Relaxed structures from a DFT study of the aqueous equilibrium C4H6O5 ⇌ C4H5O5⁻ + H⁺; ligand, in any protonation state: L-malate

They can include metastable forms and fragments. Learned potentials proposed many of the starting structures.

A dissolved species (4 C, 6 H and 5 O atoms, singlet), relaxed in B3LYP-D4 in a continuum of water:
15
pbc="F F F"
O 1.458 -1.121 0.261
C 0.376 -0.78 -0.589
C -0.946 -0.567 0.147
C -0.897 0.567 1.137
O 0.137 1.093 1.517
O -2.098 0.926 1.581
C 0.74 0.409 -1.491
O 2.035 0.695 -1.563
O -0.078 1.03 -2.141
H 0.243 -1.627 -1.281
H -1.763 -0.397 -0.568
H -1.202 -1.484 0.703
H 1.479 -0.48 0.995
H 2.526 0.1 -0.957
H -2.01 1.635 2.248

A dissolved species (4 C, 6 H and 5 O atoms, singlet), relaxed in B3LYP-D4 in a continuum of water:
15
pbc="F F F"
O 0.865 1.933 0.921
C 0.169 0.727 0.697
C 0.18 0.434 -0.815
C -0.858 -0.549 -1.282
O -1.251 -0.352 -2.528
O -1.298 -1.467 -0.596
C 0.774 -0.375 1.578
O 0.266 -1.586 1.488
O 1.672 -0.117 2.363
H -0.882 0.834 1.03
H 0.026 1.384 -1.344
H 1.164 0.046 -1.131
H 1.491 1.774 1.653
H -1.89 -1.043 -2.795
H -0.429 -1.641 0.762

A dissolved species (4 C, 6 H and 5 O atoms, singlet), relaxed in B3LYP-D4 in a continuum of water:
15
pbc="F F F"
O -0.283 0.176 1.613
C 0.502 0.303 0.436
C -0.307 -0.122 -0.783
C -0.575 -1.607 -0.814
O -1.604 -1.918 -1.605
O 0.075 -2.447 -0.22
C 0.981 1.752 0.279
O 1.683 2.123 -0.641
O 0.582 2.585 1.23
H 1.411 -0.314 0.511
H -1.259 0.428 -0.831
H 0.25 0.117 -1.704
H 0.234 -0.265 2.304
H 0.023 2.077 1.861
H -1.715 -2.888 -1.636

A dissolved species (4 C, 6 H and 5 O atoms, singlet), relaxed in B3LYP-D4 in a continuum of water:
15
pbc="F F F"
O 1.757 -0.911 0.009
C 0.737 -0.251 -0.706
C -0.609 -0.838 -0.296
C -1.003 -0.526 1.126
O -1.944 -1.35 1.589
O -0.547 0.391 1.785
C 0.836 1.266 -0.535
O 1.802 1.826 -0.055
O -0.211 1.907 -1.048
H 0.849 -0.418 -1.794
H -1.407 -0.448 -0.948
H -0.592 -1.927 -0.444
H 2.614 -0.509 -0.206
H -2.199 -1.086 2.494
H -0.083 2.872 -0.97

A dissolved species with 12 outer waters (4 C, 30 H and 17 O atoms, singlet), relaxed in B3LYP-D4 in a continuum of water:
51
pbc="F F F"
O 0.951 -3.13 -0.41
C -0.177 -2.761 -1.169
C -1.448 -3.238 -0.469
C -1.826 -2.428 0.75
O -2.814 -2.946 1.448
O -1.28 -1.372 1.049
C -0.199 -1.258 -1.46
O 0.746 -0.525 -1.18
O -1.282 -0.859 -2.074
H -0.147 -3.247 -2.162
H -2.302 -3.198 -1.163
H -1.334 -4.294 -0.181
H 1.787 -2.835 -0.858
H -3.075 -2.334 2.225
H -1.372 0.177 -2.097
O -1.733 1.629 -1.902
H -1.075 2.273 -2.274
H -1.646 1.694 -0.92
O -3.576 -1.432 3.417
H -3.042 -1.596 4.21
H -3.466 -0.463 3.224
O -3.354 1.225 2.84
H -2.645 1.387 2.17
H -3.099 1.752 3.613
O 1.294 -2.836 2.307
H 0.431 -2.737 2.737
H 1.081 -2.993 1.356
O 1.16 2.126 1.411
H 1.448 2.66 2.166
H 1.553 1.222 1.541
O 0.135 3.371 -2.847
H -0.055 4.247 -2.442
H 0.865 2.984 -2.31
O -1.451 1.412 0.848
H -1.358 0.438 0.844
H -0.557 1.741 1.108
O 1.93 1.94 -1.289
H 1.781 2.215 -0.358
H 1.375 1.132 -1.367
O -0.526 5.857 -1.76
H 0.209 6.49 -1.753
H -0.797 5.793 -0.83
O 3.263 -2.402 -1.624
H 4.014 -2.935 -1.321
H 3.56 -1.463 -1.536
O 2.17 -0.372 1.276
H 1.891 -1.148 1.809
H 1.762 -0.538 0.401
O 4.14 0.219 -1.42
H 4.67 0.466 -2.193
H 3.42 0.892 -1.379

A dissolved species with 12 outer waters (4 C, 30 H and 17 O atoms, singlet), relaxed in B3LYP-D4 in a continuum of water:
51
pbc="F F F"
O 1.867 -0.645 -1.614
C 1.177 0.133 -2.578
C -0.302 -0.234 -2.543
C -0.991 0.18 -1.264
O -1.973 -0.612 -0.894
O -0.677 1.189 -0.641
C 1.478 1.619 -2.376
O 2.404 1.991 -1.666
O 0.727 2.424 -3.086
H 1.554 -0.098 -3.592
H -0.826 0.264 -3.374
H -0.413 -1.316 -2.697
H 2.732 -0.235 -1.446
H -2.357 -0.347 0.04
H 0.92 3.407 -2.857
O 0.124 -4.032 0.6
H -0.199 -4.343 1.459
H 0.502 -3.134 0.777
O 1.052 4.89 -2.424
H 0.996 4.926 -1.431
H 1.928 5.241 -2.645
O -0.31 0.161 2.578
H 0.071 1.041 2.338
H -0.154 0.051 3.528
O 3.336 1.716 0.977
H 3.168 1.651 0.016
H 3.51 0.792 1.278
O 0.736 2.426 1.394
H 1.691 2.167 1.317
H 0.309 2.024 0.611
O -4.261 -3.971 0.252
H -3.417 -3.835 -0.256
H -4.268 -4.911 0.489
O -2.819 -0.062 1.433
H -1.977 0.015 1.942
H -3.287 -0.857 1.8
O 0.876 4.973 0.286
H 0.803 4.088 0.722
H 0.1 5.468 0.59
O -4.168 -2.245 2.36
H -3.701 -2.681 3.089
H -4.195 -2.918 1.631
O -1.961 -3.46 -1.107
H -1.216 -3.693 -0.5
H -1.954 -2.483 -1.129
O 1.179 -1.538 0.949
H 1.274 -1.132 0.06
H 0.618 -0.929 1.484
O 3.715 -0.908 1.797
H 2.806 -1.222 1.565
H 3.776 -0.996 2.76

A dissolved species with 12 outer waters (4 C, 30 H and 17 O atoms, singlet), relaxed in B3LYP-D4 in a continuum of water:
51
pbc="F F F"
O 1.824 -1.811 -1.003
C 0.963 -1.414 -2.056
C -0.32 -2.234 -1.969
C -1.154 -1.878 -0.764
O -2.069 -2.753 -0.44
O -0.981 -0.822 -0.152
C 0.711 0.099 -2.025
O 1.441 0.869 -1.404
O -0.295 0.497 -2.756
H 1.433 -1.619 -3.035
H -0.941 -2.067 -2.863
H -0.079 -3.306 -1.949
H 2.682 -1.334 -1.045
H -2.629 -2.437 0.369
H -0.53 1.485 -2.547
O 1.304 2.223 1.022
H 2.068 1.769 1.459
H 1.181 1.7 0.203
O 0.861 4.322 -0.771
H 1.12 3.741 -0.022
H 0.505 5.124 -0.359
O 3.974 -0.036 -0.759
H 3.24 0.531 -1.075
H 4.712 0.118 -1.368
O -1.056 -0.68 2.576
H -1.084 0.285 2.75
H -1.109 -0.722 1.596
O -2.451 1.575 0.055
H -1.993 0.726 -0.11
H -2.046 1.885 0.9
O -1.096 2.817 -2.042
H -0.395 3.375 -1.622
H -1.644 2.493 -1.287
O 2.235 -4.524 -0.484
H 2.093 -3.581 -0.721
H 2.56 -4.935 -1.299
O -4.781 0.224 0.696
H -5.278 0.692 1.384
H -4.012 0.808 0.488
O -3.464 -1.995 1.593
H -3.995 -1.209 1.3
H -2.797 -1.619 2.202
O 3.331 0.592 1.955
H 3.77 0.45 1.092
H 2.727 -0.188 2.024
O -1.04 2.123 2.367
H -0.147 2.213 1.94
H -1.137 2.886 2.956
O 1.587 -1.563 1.883
H 0.712 -1.263 2.208
H 1.49 -1.632 0.912

A dissolved species (4 C, 5 H and 5 O atoms, charge -1, singlet), relaxed in B3LYP-D4 in a continuum of water:
14
pbc="F F F"
O -1.07 -1.454 -1.178
C -0.09 -0.669 -0.52
C -0.646 0.753 -0.314
C 0.371 1.86 -0.086
O 1.371 1.619 0.735
O 0.256 2.958 -0.623
C 0.335 -1.366 0.789
O 1.116 -0.726 1.562
O -0.101 -2.517 0.994
H 0.817 -0.61 -1.152
H -1.341 0.764 0.544
H -1.223 1.026 -1.207
H -1.115 -2.285 -0.664
H 1.321 0.646 1.12

A dissolved species (4 C, 5 H and 5 O atoms, charge -1, singlet), relaxed in B3LYP-D4 in a continuum of water:
14
pbc="F F F"
O -1.459 0.019 1.033
C -0.045 0.064 0.886
C 0.342 0.099 -0.59
C -0.063 -1.144 -1.341
O -0.197 -0.93 -2.654
O -0.228 -2.243 -0.841
C 0.526 1.291 1.638
O 1.773 1.438 1.649
O -0.325 2.041 2.19
H 0.396 -0.834 1.352
H 1.439 0.169 -0.685
H -0.082 0.983 -1.089
H -1.667 0.821 1.555
H -0.41 -1.771 -3.103

A dissolved species (4 C, 5 H and 5 O atoms, charge -1, singlet), relaxed in B3LYP-D4 in a continuum of water:
14
pbc="F F F"
O -1.237 -0.759 -0.887
C -0.75 0.101 0.133
C 0.751 0.364 -0.055
C 1.567 -0.902 -0.085
O 2.309 -1.227 -0.996
O 1.41 -1.656 1.009
C -1.543 1.431 0.13
O -2.417 1.543 -0.773
O -1.263 2.277 1.013
H -0.914 -0.373 1.117
H 1.113 0.974 0.788
H 0.933 0.911 -0.99
H -1.921 -0.223 -1.341
H 1.96 -2.46 0.936

A dissolved species (4 C, 5 H and 5 O atoms, charge -1, singlet), relaxed in B3LYP-D4 in a continuum of water:
14
pbc="F F F"
O -1.419 -1.799 0.108
C -0.494 -0.778 0.447
C 0.264 -0.325 -0.81
C 1.476 0.514 -0.5
O 1.523 1.655 -1.195
O 2.361 0.187 0.273
C -1.231 0.403 1.121
O -2.47 0.254 1.301
O -0.542 1.406 1.433
H 0.233 -1.171 1.179
H 0.64 -1.227 -1.322
H -0.407 0.206 -1.499
H -2.277 -1.462 0.439
H 2.343 2.137 -0.976

A dissolved species (4 C, 5 H and 5 O atoms, charge -1, singlet), relaxed in B3LYP-D4 in a continuum of water:
14
pbc="F F F"
O -1.325 -1.156 -1.399
C -0.636 -0.633 -0.274
C 0.595 0.159 -0.749
C 1.518 0.616 0.35
O 1.899 1.765 0.5
O 1.94 -0.382 1.134
C -1.588 0.248 0.567
O -1.112 0.787 1.596
O -2.771 0.348 0.14
H -0.305 -1.467 0.369
H 1.185 -0.5 -1.408
H 0.284 1.038 -1.329
H -2.23 -0.791 -1.312
H 2.545 -0.03 1.815

A dissolved species with 12 outer waters (4 C, 29 H and 17 O atoms, charge -1, singlet), relaxed in B3LYP-D4 in a continuum of water:
50
pbc="F F F"
O -1.317 -0.45 -1.341
C -0.266 0.214 -0.676
C -0.811 1.578 -0.196
C 0.211 2.678 -0.002
O 1.299 2.409 0.67
O 0.026 3.815 -0.449
C 0.322 -0.624 0.478
O 1.139 -0.016 1.253
O 0.003 -1.821 0.614
H 0.568 0.389 -1.38
H -1.354 1.457 0.757
H -1.53 1.928 -0.944
H -0.952 -1.117 -1.979
H 1.307 1.41 0.962
O 2.381 4.795 -1.568
H 2.156 5.461 -2.235
H 1.535 4.602 -1.106
O -3.27 -1.385 0.34
H -2.556 -1.099 -0.28
H -3.062 -2.308 0.548
O -0.361 -2.323 -3.041
H -0.494 -3.066 -2.402
H -0.976 -2.494 -3.77
O 2.91 -1.494 2.807
H 3.158 -0.938 3.561
H 2.314 -0.928 2.261
O -1.438 4.012 -2.8
H -0.983 4.015 -1.927
H -1.228 4.873 -3.193
O 2.597 2.247 -2.654
H 3.312 2.225 -3.306
H 2.591 3.173 -2.313
O -0.336 -0.265 3.759
H -0.176 -1.232 3.738
H 0.216 0.048 3.017
O 0.505 -2.935 3.069
H 1.429 -2.622 3.183
H 0.289 -2.6 2.163
O 0.101 1.916 -3.927
H -0.444 2.652 -3.573
H 0.972 2.021 -3.485
O -2.931 0.118 2.702
H -2.025 -0.045 3.047
H -3.002 -0.424 1.885
O -0.643 -4.002 -0.903
H -0.49 -3.208 -0.34
H -1.562 -4.257 -0.734
O 0.261 -5.675 2.902
H 0.237 -6.008 3.811
H 0.367 -4.697 2.997

A dissolved species with 12 outer waters (4 C, 29 H and 17 O atoms, charge -1, singlet), relaxed in B3LYP-D4 in a continuum of water:
50
pbc="F F F"
O -1.612 -2.262 -3.164
C -0.751 -1.351 -2.5
C -1.318 0.071 -2.667
C -0.358 1.229 -2.47
O 0.487 1.169 -1.461
O -0.385 2.213 -3.204
C -0.575 -1.786 -1.037
O 0.079 -0.995 -0.277
O -1.063 -2.877 -0.691
H 0.254 -1.396 -2.961
H -2.16 0.227 -1.97
H -1.716 0.156 -3.686
H -1.761 -2.998 -2.536
H 0.377 0.288 -0.919
O -2.172 -1.954 3.396
H -1.725 -2.69 2.897
H -1.906 -2.075 4.319
O -0.934 -3.844 1.903
H -0.946 -3.479 0.987
H 0.02 -3.857 2.158
O -0.823 0.065 2.131
H -1.342 -0.612 2.633
H -0.578 -0.371 1.286
O 1.691 0.49 3.064
H 1.782 0.279 4.006
H 0.737 0.326 2.842
O 2.223 3.152 -0.449
H 1.719 2.4 -0.828
H 3.133 3.036 -0.762
O -1.043 2.843 1.989
H -0.086 3.047 2.112
H -1.075 1.861 2.012
O 0.343 4.631 -1.98
H 1.09 4.336 -1.42
H 0.14 3.828 -2.509
O 1.718 3.176 2.289
H 1.975 3.155 1.34
H 1.82 2.249 2.6
O 1.737 -3.764 2.631
H 2.036 -2.969 2.115
H 2.256 -4.503 2.279
O -0.612 -3.09 -5.617
H -0.996 -2.807 -4.756
H -1.312 -2.919 -6.264
O 2.389 -1.512 1.242
H 2.272 -0.808 1.919
H 1.602 -1.406 0.665
O -1.922 4.123 -0.315
H -1.125 4.332 -0.848
H -1.585 3.641 0.475

A dissolved species with 12 outer waters (4 C, 29 H and 17 O atoms, charge -1, singlet), relaxed in B3LYP-D4 in a continuum of water:
50
pbc="F F F"
O -3.196 -1.97 -1.281
C -1.841 -1.588 -1.107
C -1.802 -0.147 -0.563
C -0.504 0.617 -0.728
O 0.629 -0.004 -0.508
O -0.498 1.813 -1.027
C -1.134 -2.61 -0.202
O 0.065 -2.333 0.144
O -1.758 -3.632 0.133
H -1.324 -1.62 -2.083
H -2.04 -0.143 0.515
H -2.584 0.428 -1.075
H -3.283 -2.849 -0.859
H 0.469 -1.006 -0.242
O -1.538 5.501 -2.88
H -2.153 6.245 -2.793
H -1.998 4.733 -2.455
O -0.637 -4.786 2.506
H -0.374 -3.926 2.901
H -1.078 -4.509 1.674
O -3.88 -2.01 -3.974
H -4.838 -1.883 -4.027
H -3.682 -2.007 -3.01
O 3.498 3.038 0.794
H 2.903 3.189 0.01
H 3.415 3.841 1.331
O 2.079 0.926 1.868
H 2.634 1.678 1.548
H 1.603 0.622 1.075
O 1.714 -4.446 0.874
H 1.087 -4.813 1.53
H 1.202 -3.682 0.522
O -2.7 3.293 -1.748
H -1.952 2.721 -1.451
H -3.196 3.493 -0.94
O 0.889 5.872 -1.683
H -0.011 5.781 -2.087
H 0.736 6.287 -0.821
O 0.048 -2.093 3.039
H 0.065 -2.067 2.063
H 0.961 -1.815 3.295
O 2.627 -1.219 3.515
H 3.12 -1.903 3.004
H 2.55 -0.443 2.91
O 3.862 -3.235 2.06
H 3.098 -3.723 1.657
H 4.307 -3.884 2.625
O 1.863 3.303 -1.355
H 1.516 4.221 -1.467
H 1.065 2.746 -1.225

A dissolved species with 12 outer waters (4 C, 29 H and 17 O atoms, charge -1, singlet), relaxed in B3LYP-D4 in a continuum of water:
50
pbc="F F F"
O -1.442 0.138 0.492
C -0.053 -0.03 0.676
C 0.615 0.045 -0.704
C 0.034 -0.985 -1.643
O -0.537 -0.486 -2.712
O 0.094 -2.194 -1.406
C 0.572 1.053 1.58
O 1.674 0.77 2.125
O -0.022 2.159 1.697
H 0.163 -1.009 1.135
H 1.688 -0.167 -0.597
H 0.489 1.049 -1.129
H -1.924 0.149 1.355
H -0.958 -1.19 -3.324
O -4.38 1.859 0.661
H -3.605 2.462 0.552
H -4.253 1.2 -0.057
O -1.648 -2.164 -4.354
H -2.613 -2.065 -4.335
H -1.465 -3.05 -3.949
O -2.063 3.33 0.325
H -1.347 2.834 0.796
H -2.023 4.229 0.684
O -0.877 -4.312 -2.889
H -0.133 -4.811 -3.261
H -0.465 -3.618 -2.323
O -3.552 -0.069 -1.26
H -2.696 -0.063 -0.775
H -3.357 0.355 -2.108
O 3.492 -1.065 1.215
H 2.788 -0.474 1.578
H 3.904 -0.514 0.514
O -3.153 0.333 2.6
H -2.853 0.908 3.32
H -3.691 0.919 2.009
O 4.512 0.868 -0.582
H 3.954 0.931 -1.372
H 4.182 1.581 0.021
O 1.944 -3.19 0.456
H 2.539 -2.427 0.668
H 1.3 -2.831 -0.191
O 0.422 -3.407 2.737
H 0.624 -4.269 3.129
H 0.982 -3.364 1.922
O 3.609 2.603 1.345
H 3.016 3.353 1.119
H 2.983 1.956 1.744
O 1.462 4.407 1.047
H 0.902 3.642 1.319
H 1.166 4.621 0.149

A dissolved species with 12 outer waters (4 C, 29 H and 17 O atoms, charge -1, singlet), relaxed in B3LYP-D4 in a continuum of water:
50
pbc="F F F"
O -2.252 0.094 1.225
C -0.901 0.418 0.926
C -0.724 0.73 -0.565
C -0.916 -0.486 -1.433
O -1.47 -0.249 -2.597
O -0.549 -1.607 -1.078
C -0.438 1.621 1.761
O 0.802 1.789 1.898
O -1.339 2.372 2.228
H -0.276 -0.446 1.194
H 0.307 1.074 -0.751
H -1.404 1.533 -0.88
H -2.664 0.913 1.561
H -1.535 -1.082 -3.182
O -0.919 5 1.177
H -1.017 4.936 0.215
H -1.155 4.108 1.511
O -0.447 3.903 4.4
H -0.795 3.352 3.662
H 0.362 4.283 4.019
O 3.85 -1.146 0.074
H 3.53 -0.206 0.069
H 4.285 -1.266 -0.784
O -3.129 -4.226 -0.363
H -2.394 -4.291 -1.019
H -3.832 -4.793 -0.714
O -1.022 -4.047 -2.139
H -0.183 -4.53 -1.951
H -0.848 -3.149 -1.767
O -1.636 -2.319 -4.19
H -2.546 -2.45 -4.501
H -1.434 -3.106 -3.631
O 1.443 -5.015 -1.296
H 2.129 -4.985 -1.979
H 1.599 -4.209 -0.739
O 1.617 -2.771 0.278
H 2.413 -2.194 0.186
H 0.876 -2.246 -0.086
O -3.987 -1.531 -0.336
H -3.348 -1.008 0.191
H -3.649 -2.453 -0.323
O 1.671 4.359 2.178
H 0.901 4.803 1.761
H 1.388 3.409 2.168
O 2.811 1.355 0.075
H 2.059 1.41 0.709
H 3.281 2.212 0.188
O 3.806 3.944 0.5
H 4.61 4.008 1.038
H 3.067 4.186 1.115

A dissolved species with 12 outer waters (4 C, 29 H and 17 O atoms, charge -1, singlet), relaxed in B3LYP-D4 in a continuum of water:
50
pbc="F F F"
O -2.104 -0.007 0.562
C -0.824 0.562 0.321
C -0.635 0.837 -1.178
C -0.751 -0.449 -1.96
O -1.878 -0.609 -2.602
O 0.152 -1.294 -1.957
C -0.643 1.832 1.172
O 0.437 2.471 1.037
O -1.584 2.115 1.955
H -0.044 -0.146 0.653
H 0.374 1.242 -1.335
H -1.383 1.562 -1.524
H -2.496 0.532 1.28
H -1.98 -1.556 -3.011
O 0.87 -2.864 1.621
H 1.258 -3.752 1.624
H 1.428 -2.339 0.988
O 1.649 3.783 3.059
H 1.18 3.369 2.285
H 1.936 4.655 2.746
O 2.822 1.178 0.569
H 1.942 1.618 0.645
H 3.253 1.375 1.431
O 2.286 -1.405 -0.182
H 1.57 -1.281 -0.843
H 2.501 -0.492 0.133
O -2.252 -2.972 -3.52
H -1.348 -3.28 -3.75
H -2.477 -3.459 -2.683
O -2.845 -4.165 -1.155
H -2.511 -5.071 -1.07
H -2.421 -3.66 -0.41
O 3.762 1.981 3.099
H 4.603 2.461 3.077
H 3.069 2.682 3.158
O -2.227 6.285 3.635
H -2.162 6.48 2.688
H -1.785 5.406 3.74
O 0.495 -3.295 -3.796
H 0.925 -4.056 -3.378
H 0.439 -2.602 -3.095
O -1.805 -2.741 0.902
H -0.847 -2.819 1.125
H -1.964 -1.775 0.803
O -1.025 3.848 4.013
H -0.059 3.946 3.882
H -1.28 3.242 3.273
O 1.834 -2.321 -6.028
H 1.195 -2.377 -6.754
H 1.352 -2.676 -5.245
